Relaxed crystal structures

Pt3Pb2Se2 (Cmcm), relaxed in r2SCAN+rVV10:
{"group": "Cmcm", "cell": {"a": 9.035, "b": 12.464, "c": 5.599}, "sites": [["Pt", "4c", 0, 0.1627, 0.25], ["Pt", "8e", 0.2744, 0, 0], ["Pb", "4c", 0, 0.3829, 0.25], ["Pb", "4c", 0, 0.8915, 0.25], ["Se", "8g", 0.2313, 0.6606, 0.25]]}

Pt3Pb2Se2 (R-3m), relaxed in r2SCAN+rVV10:
{"group": "R-3m", "cell": {"a": 6.104, "c": 14.342}, "sites": [["Pt", "9d", 0.5, 0, 0.5], ["Pb", "3a", 0, 0, 0], ["Pb", "3b", 0, 0, 0.5], ["Se", "6c", 0, 0, 0.2843]]}

Pt3PbSnSe2 (R-3m), no spin, relaxed in r2SCAN+rVV10:
{"group": "R-3m", "cell": {"a": 5.826, "c": 14.94}, "sites": [["Pt", "9d", 0.5, 0, 0.5], ["Pb", "3a", 0, 0, 0], ["Sn", "3b", 0, 0, 0.5], ["Se", "6c", 0, 0, 0.2897]]}

Pt3PbSnSe2 (R-3m), no spin, relaxed in r2SCAN+rVV10:
{"group": "R-3m", "cell": {"a": 6.204, "c": 13.676}, "sites": [["Pt", "9d", 0.5, 0, 0.5], ["Sn", "3a", 0, 0, 0], ["Pb", "3b", 0, 0, 0.5], ["Se", "6c", 0, 0, 0.2848]]}

Pt3Pb2Se2 (R-3m), no spin, relaxed in r2SCAN+rVV10:
{"group": "R-3m", "cell": {"a": 6.106, "c": 14.335}, "sites": [["Pt", "9d", 0.5, 0, 0.5], ["Pb", "3a", 0, 0, 0], ["Pb", "3b", 0, 0, 0.5], ["Se", "6c", 0, 0, 0.2843]]}
